Relaxed structures from a DFT study of one Ag atom on free-standing pristine monolayer 1H-WSe2, at 2% biaxial tension

They can include metastable forms and reference structures, such as a clean host or a free molecule. Learned potentials proposed many of the starting structures, and made any amorphous part.

A slab (AgSe54W27, net moment 1 μB), relaxed in r2SCAN+rVV10:
82
Lattice="15.1432 8.743 0 -15.1432 8.743 0 0 0 17" pbc="T T F"
Se -1.682 0.971 5.803
Se 1.68 0.97 5.803
Se -6.735 3.888 5.793
Se -3.369 3.888 5.793
Se -0.001 3.88 5.801
Se 3.367 3.888 5.793
Se 6.733 3.888 5.793
Se -11.784 6.803 5.801
Se -8.418 6.802 5.796
Se -5.051 6.801 5.793
Se -1.684 6.795 5.796
Se 1.682 6.795 5.796
Se 5.048 6.801 5.793
Se 8.415 6.802 5.796
Se 11.782 6.803 5.801
Se -10.093 9.715 5.793
Se -6.73 9.715 5.793
Se -3.366 9.712 5.793
Se -0.001 9.71 5.793
Se 3.364 9.712 5.793
Se 6.727 9.715 5.793
Se 10.091 9.715 5.793
Se -5.045 12.631 5.796
Se -1.684 12.625 5.793
Se 1.682 12.625 5.792
Se 5.043 12.631 5.796
Se -0.001 15.544 5.803
W -3.375 1.948 7.431
W 3.373 1.947 7.431
W -8.417 4.859 7.437
W -5.052 4.86 7.436
W -1.686 4.854 7.44
W 1.684 4.854 7.44
W 5.05 4.859 7.436
W 8.414 4.858 7.437
W -10.098 7.775 7.44
W -6.732 7.773 7.437
W -3.367 7.77 7.437
W -0.001 7.768 7.437
W 3.365 7.77 7.436
W 6.73 7.773 7.436
W 10.096 7.775 7.44
W -8.41 10.687 7.436
W -5.047 10.686 7.437
W -1.684 10.682 7.436
W 1.682 10.682 7.436
W 5.045 10.685 7.436
W 8.408 10.687 7.436
W -3.362 13.6 7.44
W -0.001 13.59 7.431
W 3.36 13.6 7.44
W -0.001 1.941 7.45
W -13.464 7.772 7.45
W 13.461 7.772 7.45
Se -1.685 0.972 9.095
Se 1.683 0.972 9.095
Se -6.734 3.887 9.079
Se -3.372 3.887 9.081
Se -0.001 3.888 9.089
Se 3.37 3.887 9.081
Se 6.732 3.887 9.079
Se -11.777 6.799 9.089
Se -8.414 6.802 9.08
Se -5.051 6.801 9.08
Se -1.685 6.799 9.08
Se 1.683 6.799 9.08
Se 5.048 6.801 9.08
Se 8.412 6.802 9.08
Se 11.774 6.799 9.089
Se -10.092 9.719 9.081
Se -6.73 9.715 9.08
Se -3.367 9.712 9.08
Se -0.001 9.711 9.079
Se 3.364 9.712 9.08
Se 6.727 9.715 9.08
Se 10.09 9.719 9.081
Se -5.047 12.628 9.08
Se -1.682 12.622 9.081
Se 1.68 12.622 9.081
Se 5.045 12.628 9.08
Se -0.001 15.542 9.095
Ag -0.002 0 11.208

A slab (AgSe54W27, net moment 1 μB), relaxed in r2SCAN+rVV10:
82
Lattice="15.1432 8.743 0 -15.1432 8.743 0 0 0 17" pbc="T T F"
Se -1.682 0.972 5.796
Se 1.68 0.972 5.796
Se -6.733 3.887 5.789
Se -3.369 3.887 5.792
Se -0.001 3.884 5.796
Se 3.367 3.887 5.792
Se 6.731 3.887 5.789
Se -8.417 6.802 5.79
Se -5.051 6.801 5.789
Se -1.686 6.797 5.792
Se 1.684 6.797 5.792
Se 5.049 6.801 5.789
Se 8.415 6.802 5.79
Se 11.781 6.8 5.792
Se -10.098 9.717 5.792
Se -6.732 9.715 5.789
Se -3.367 9.713 5.789
Se -0.001 9.711 5.79
Se 3.365 9.713 5.789
Se 6.73 9.715 5.789
Se 10.096 9.718 5.792
Se -5.048 12.629 5.789
Se -1.683 12.626 5.789
Se 1.681 12.626 5.789
Se 5.046 12.629 5.789
Se -0.001 15.54 5.792
Se 3.361 15.543 5.792
W -3.368 1.947 7.435
W -0.001 1.943 7.438
W 3.366 1.947 7.435
W -8.416 4.858 7.432
W -5.053 4.86 7.433
W -1.688 4.857 7.435
W 1.686 4.857 7.435
W 5.051 4.86 7.433
W 8.414 4.858 7.432
W -10.099 7.773 7.434
W -6.733 7.773 7.432
W -3.369 7.772 7.433
W -0.001 7.769 7.434
W 3.366 7.772 7.433
W 6.731 7.773 7.432
W 10.097 7.773 7.434
W -8.412 10.688 7.433
W -5.049 10.686 7.432
W -1.684 10.684 7.432
W 1.682 10.684 7.432
W 5.047 10.686 7.432
W 8.41 10.688 7.433
W -3.365 13.598 7.433
W -0.001 13.595 7.433
W 3.363 13.598 7.433
W -1.681 16.511 7.435
W 1.679 16.511 7.435
Se -6.735 3.888 9.076
Se -3.372 3.889 9.081
Se -0.001 3.891 9.088
Se 3.37 3.889 9.081
Se 6.732 3.887 9.076
Se -8.416 6.801 9.075
Se -5.052 6.802 9.076
Se -1.686 6.802 9.077
Se 1.684 6.802 9.077
Se 5.05 6.802 9.076
Se 8.414 6.801 9.075
Se -13.457 9.712 9.088
Se -10.094 9.715 9.077
Se -6.731 9.715 9.075
Se -3.367 9.714 9.076
Se -0.001 9.712 9.075
Se 3.365 9.714 9.076
Se 6.729 9.715 9.076
Se 10.091 9.715 9.077
Se 13.455 9.712 9.088
Se -5.048 12.628 9.075
Se -1.684 12.625 9.076
Se 1.682 12.625 9.076
Se 5.046 12.628 9.076
Se -3.367 15.54 9.077
Se -0.001 15.536 9.081
Se 3.365 15.54 9.077
Ag -0.002 1.944 11.211

A slab (AgSe54W27, net moment 1 μB), relaxed in r2SCAN+rVV10:
82
Lattice="15.1432 8.743 0 -15.1432 8.743 0 0 0 17" pbc="T T F"
Se -6.722 3.881 5.792
Se -3.355 3.873 5.801
Se 0.013 3.881 5.792
Se 3.379 3.881 5.792
Se -11.771 6.795 5.795
Se -8.404 6.794 5.792
Se -5.037 6.788 5.795
Se -1.672 6.789 5.795
Se 1.695 6.794 5.792
Se 5.062 6.795 5.795
Se 8.429 6.796 5.801
Se -13.447 9.709 5.792
Se -10.083 9.708 5.792
Se -6.72 9.705 5.792
Se -3.355 9.703 5.792
Se 0.011 9.705 5.792
Se 3.374 9.708 5.792
Se 6.738 9.708 5.792
Se 10.108 9.706 5.802
Se 13.47 9.706 5.802
Se -8.398 12.624 5.795
Se -5.038 12.618 5.792
Se -1.671 12.618 5.792
Se 1.689 12.624 5.795
Se 5.055 12.624 5.792
Se -3.355 15.538 5.803
Se 0.006 15.539 5.801
W 0.019 1.941 7.43
W -5.039 4.847 7.44
W -1.67 4.847 7.44
W -8.405 4.853 7.435
W 1.696 4.853 7.435
W 5.061 4.852 7.436
W -13.452 7.768 7.44
W -10.085 7.766 7.436
W -6.721 7.763 7.436
W -3.355 7.761 7.436
W 0.011 7.763 7.436
W 3.376 7.766 7.436
W 6.743 7.768 7.44
W 10.108 7.765 7.45
W -11.764 10.68 7.435
W -8.401 10.678 7.436
W -5.038 10.675 7.435
W -1.671 10.675 7.435
W 1.692 10.679 7.436
W 5.054 10.68 7.435
W 8.415 10.684 7.43
W 11.789 10.677 7.45
W -6.716 13.593 7.44
W -3.355 13.583 7.43
W 0.007 13.593 7.44
W 3.373 13.595 7.436
W -1.674 16.508 7.45
Se -1.671 0.965 9.095
Se -3.355 3.882 9.088
Se 0.017 3.881 9.08
Se 3.379 3.88 9.078
Se -11.768 6.795 9.079
Se -8.404 6.794 9.079
Se -5.038 6.792 9.079
Se -1.671 6.792 9.079
Se 1.695 6.794 9.079
Se 5.059 6.795 9.079
Se 8.421 6.792 9.088
Se -13.445 9.712 9.08
Se -10.083 9.708 9.079
Se -6.72 9.705 9.079
Se -3.355 9.704 9.078
Se 0.011 9.705 9.079
Se 3.374 9.708 9.079
Se 6.736 9.712 9.08
Se 10.105 9.708 9.094
Se -8.401 12.621 9.079
Se -5.036 12.615 9.08
Se -1.673 12.615 9.08
Se 1.692 12.621 9.079
Se 5.056 12.623 9.078
Se 8.417 12.623 9.08
Se -3.355 15.535 9.094
Se 0.013 15.534 9.088
Ag 11.789 8.735 11.208

A slab (AgSe54W27, net moment 1 μB), relaxed in r2SCAN+rVV10:
82
Lattice="15.1432 8.743 0 -15.1432 8.743 0 0 0 17" pbc="T T F"
Se -3.37 3.863 5.791
Se 0 3.861 5.801
Se 3.363 3.861 5.802
Se -8.418 6.778 5.794
Se -5.052 6.778 5.791
Se -1.686 6.779 5.791
Se 1.682 6.771 5.8
Se 5.049 6.779 5.791
Se 8.415 6.778 5.791
Se -13.462 9.692 5.802
Se -10.102 9.694 5.8
Se -6.735 9.693 5.794
Se -3.368 9.692 5.791
Se -0.001 9.686 5.794
Se 3.364 9.686 5.794
Se 6.731 9.692 5.791
Se 10.098 9.693 5.794
Se 13.465 9.693 5.799
Se -8.411 12.606 5.791
Se -5.047 12.606 5.791
Se -1.684 12.603 5.791
Se 1.681 12.601 5.792
Se 5.047 12.603 5.791
Se 8.41 12.606 5.791
Se -3.362 15.521 5.794
Se -0.002 15.516 5.791
Se 3.365 15.516 5.791
W 0 1.92 7.449
W -5.053 4.835 7.434
W -1.692 4.839 7.429
W 1.681 4.831 7.449
W 5.055 4.839 7.429
W -10.101 7.748 7.439
W -6.734 7.749 7.435
W -0.004 7.745 7.439
W 3.366 7.745 7.439
W 10.097 7.749 7.435
W -3.369 7.75 7.434
W 6.732 7.75 7.434
W -11.78 10.663 7.449
W -8.416 10.665 7.439
W -5.05 10.664 7.435
W -1.684 10.661 7.435
W 1.682 10.659 7.435
W 5.047 10.661 7.435
W 8.413 10.664 7.434
W 11.779 10.665 7.439
W -6.727 13.578 7.434
W -3.365 13.576 7.434
W -0.002 13.573 7.434
W 3.365 13.573 7.434
W 6.728 13.576 7.434
W -1.68 16.491 7.439
W 1.681 16.48 7.429
Se -3.371 3.866 9.079
Se -0.002 3.863 9.094
Se 3.365 3.863 9.094
Se -8.416 6.776 9.078
Se -5.052 6.778 9.077
Se -1.69 6.778 9.079
Se 1.681 6.779 9.087
Se 5.053 6.778 9.079
Se 8.415 6.778 9.077
Se -13.462 9.689 9.093
Se -10.094 9.689 9.088
Se -6.732 9.692 9.079
Se -3.368 9.692 9.078
Se -0.002 9.69 9.079
Se 3.365 9.69 9.079
Se 6.731 9.692 9.078
Se 10.095 9.692 9.079
Se 13.457 9.689 9.088
Se -8.409 12.609 9.079
Se -5.047 12.606 9.078
Se -1.684 12.603 9.078
Se 1.682 12.602 9.077
Se 5.047 12.603 9.078
Se 8.41 12.606 9.078
Se -3.365 15.519 9.078
Se 0 15.513 9.079
Se 3.363 15.513 9.079
Ag 1.68 2.893 11.209

A slab (AgSe54W27, net moment 1 μB), relaxed in r2SCAN+rVV10:
82
Lattice="15.1432 8.743 0 -15.1432 8.743 0 0 0 17" pbc="T T F"
Se -6.732 3.887 5.789
Se -3.367 3.885 5.789
Se -0.001 3.882 5.79
Se 3.365 3.885 5.789
Se 6.73 3.887 5.789
Se -11.777 6.801 5.792
Se -8.412 6.801 5.789
Se -5.048 6.8 5.789
Se -1.683 6.798 5.789
Se 1.681 6.798 5.789
Se 5.046 6.8 5.789
Se 8.41 6.801 5.789
Se 11.775 6.801 5.792
Se -13.46 9.711 5.791
Se -10.094 9.715 5.789
Se -6.728 9.716 5.79
Se -3.363 9.714 5.792
Se -0.001 9.712 5.792
Se 3.361 9.714 5.792
Se 6.726 9.716 5.79
Se 10.092 9.715 5.789
Se 13.458 9.711 5.792
Se -5.047 12.632 5.792
Se -1.682 12.629 5.796
Se 1.68 12.629 5.796
Se 5.045 12.632 5.792
Se -0.001 15.542 5.795
W -3.369 1.943 7.433
W -0.001 1.94 7.434
W 3.366 1.943 7.433
W -8.412 4.859 7.433
W -5.049 4.857 7.432
W -1.684 4.855 7.432
W 1.682 4.855 7.432
W 5.047 4.857 7.432
W 8.41 4.859 7.433
W -13.457 7.771 7.435
W -10.092 7.774 7.433
W -6.729 7.772 7.432
W -3.366 7.769 7.433
W -0.001 7.766 7.433
W 3.363 7.769 7.433
W 6.727 7.772 7.432
W 10.09 7.774 7.433
W 13.455 7.771 7.435
W -8.412 10.687 7.432
W -5.046 10.687 7.434
W -1.681 10.682 7.435
W 1.679 10.682 7.435
W 5.044 10.687 7.434
W 8.41 10.687 7.432
W -3.368 13.604 7.435
W -0.001 13.6 7.438
W 3.366 13.604 7.435
Se -1.686 0.973 9.077
Se 1.684 0.973 9.077
Se -6.731 3.886 9.076
Se -3.367 3.886 9.075
Se -0.001 3.884 9.075
Se 3.365 3.886 9.075
Se 6.729 3.886 9.075
Se -11.773 6.804 9.081
Se -8.411 6.802 9.076
Se -5.049 6.799 9.076
Se -1.684 6.796 9.076
Se 1.682 6.796 9.076
Se 5.046 6.799 9.076
Se 8.409 6.802 9.076
Se 11.771 6.804 9.081
Se -10.093 9.716 9.076
Se -6.73 9.715 9.075
Se -3.367 9.711 9.078
Se -0.001 9.707 9.081
Se 3.365 9.711 9.078
Se 6.728 9.715 9.075
Se 10.091 9.716 9.076
Se -5.052 12.63 9.077
Se -1.689 12.626 9.088
Se 1.687 12.626 9.088
Se 5.05 12.63 9.078
Se -0.001 15.549 9.088
Ag 0.001 13.599 11.211

A slab (AgSe54W27, net moment 1 μB), relaxed in r2SCAN+rVV10:
82
Lattice="15.1432 8.743 0 -15.1432 8.743 0 0 0 17" pbc="T T F"
Se -3.349 4.139 6.595
Se 8.214 6.666 6.58
Se -1.696 1.219 6.726
Se 3.331 3.84 6.742
Se -6.677 3.878 6.674
Se 0.026 3.949 6.73
Se 11.62 6.712 6.696
Se -8.357 6.781 6.696
Se 1.684 6.818 6.704
Se 4.995 6.751 6.688
Se -5.024 6.889 6.68
Se -1.639 6.895 6.706
Se -10.118 9.669 6.746
Se -6.74 9.716 6.696
Se 3.413 9.689 6.69
Se 6.77 9.68 6.673
Se 10.193 9.65 6.731
Se -3.332 9.777 6.715
Se 0.029 9.767 6.722
Se -8.481 12.553 6.704
Se -5.11 12.582 6.689
Se 5.12 12.596 6.713
Se -11.678 6.744 6.765
Se 1.786 12.591 6.767
Se -1.612 12.705 6.813
Se -13.461 9.632 6.879
Se 0.118 15.467 7.021
W -3.351 2.381 8.321
W -8.328 4.834 8.338
W -5.026 4.949 8.321
W 9.746 7.504 8.317
W 6.687 7.717 8.322
W -6.703 7.791 8.338
W -3.341 7.837 8.344
W 3.37 7.759 8.342
W 12.065 8.571 8.336
W 5.114 10.635 8.335
W 8.453 10.664 8.306
W -6.817 13.547 8.34
W 0.039 2.106 8.449
W 5.016 4.823 8.355
W 1.682 4.905 8.378
W -1.669 4.967 8.356
W -9.995 7.712 8.386
W 0.037 7.829 8.358
W -8.425 10.639 8.361
W 1.77 10.639 8.367
W -11.762 10.666 8.423
W -5.067 10.68 8.353
W -1.655 10.721 8.385
W -3.477 13.51 8.37
W 3.493 13.544 8.408
W 0.191 13.487 8.507
W -13.185 7.656 8.558
Ag -0.615 16.911 9.109
Se 10.173 9.641 9.884
Se -6.659 3.856 9.964
Se 3.358 3.897 10.026
Se 11.597 6.726 9.998
Se -8.303 6.758 10.006
Se 1.698 6.845 10.012
Se 5.015 6.773 9.986
Se -5.027 6.871 9.984
Se -1.654 6.9 9.998
Se -10.059 9.671 10.033
Se -6.729 9.702 10.003
Se 0.038 9.743 10.017
Se 3.448 9.668 9.999
Se 6.795 9.676 9.963
Se -3.357 9.751 10.004
Se -8.467 12.569 9.999
Se -5.136 12.582 10.019
Se 5.183 12.554 10.002
Se -1.683 12.661 10.031
Se -1.818 1.327 10.121
Se 0.011 4.032 10.06
Se -3.38 4.141 10.063
Se -11.503 6.69 10.122
Se 8.219 6.684 10.067
Se -13.392 9.735 10.105
Se 1.882 12.472 10.077
Se 0.526 15.166 10.42

A slab (AgSe54W27, net moment 1 μB), relaxed in r2SCAN+rVV10:
82
Lattice="15.1432 8.743 0 -15.1432 8.743 0 0 0 17" pbc="T T F"
Se -3.604 9.596 6.579
Se 3.572 9.591 6.595
Se -3.384 3.928 6.692
Se 3.357 3.933 6.697
Se -0.013 3.953 6.714
Se -8.49 6.782 6.742
Se -5.139 6.766 6.689
Se -1.714 6.839 6.673
Se 1.683 6.839 6.674
Se 5.116 6.766 6.682
Se 8.463 6.787 6.717
Se -10.166 9.708 6.747
Se -6.852 9.682 6.704
Se 6.814 9.693 6.707
Se 10.134 9.701 6.725
Se -0.028 9.818 6.729
Se -1.861 12.522 6.694
Se 1.868 12.483 6.724
Se -8.437 12.609 6.697
Se -5.141 12.587 6.69
Se 5.095 12.609 6.73
Se 8.408 12.609 6.705
Se -1.684 1.067 6.769
Se 1.665 1.077 6.766
Se -3.283 15.555 6.816
Se 3.275 15.575 6.878
Se -0.025 15.677 7.019
W -5.078 4.856 8.343
W -1.714 4.928 8.335
W 1.684 4.932 8.339
W 5.058 4.862 8.34
W -3.455 7.749 8.321
W 3.435 7.735 8.322
W 6.778 7.749 8.346
W -0.02 7.805 8.305
W -2.112 10.504 8.316
W 2.047 10.468 8.32
W -5.158 10.625 8.341
W -0.028 11.978 8.333
W -3.383 2.031 8.37
W 3.344 2.049 8.387
W -0.005 2.071 8.41
W -6.797 7.749 8.355
W -10.125 7.785 8.423
W 10.119 7.766 8.387
W 5.128 10.632 8.356
W -8.481 10.688 8.362
W 8.46 10.678 8.36
W -3.519 13.537 8.37
W 3.504 13.543 8.448
W -6.766 13.576 8.354
W 6.75 13.565 8.379
W 13.439 7.982 8.511
W -13.442 8.059 8.557
Ag 0.847 14.317 9.096
Se -0.046 9.806 9.883
Se 6.699 3.882 10.004
Se -3.385 3.969 10
Se -0.018 4.03 10.003
Se 3.363 3.991 10.007
Se -8.428 6.777 10.027
Se -5.109 6.774 9.987
Se 5.098 6.773 9.986
Se 8.428 6.778 10.007
Se -1.705 6.864 9.962
Se 1.672 6.866 9.964
Se -6.83 9.686 10
Se 6.809 9.678 9.999
Se 10.119 9.722 10.019
Se -10.136 9.757 10.034
Se -1.858 12.494 9.997
Se -5.153 12.563 10.02
Se 8.438 12.609 10.013
Se -3.357 15.514 10.034
Se -1.738 1.212 10.08
Se 1.705 1.254 10.123
Se -11.747 6.838 10.104
Se -3.584 9.592 10.067
Se 3.556 9.565 10.063
Se 1.897 12.329 10.117
Se 5.157 12.555 10.06
Se -0.08 16.176 10.421
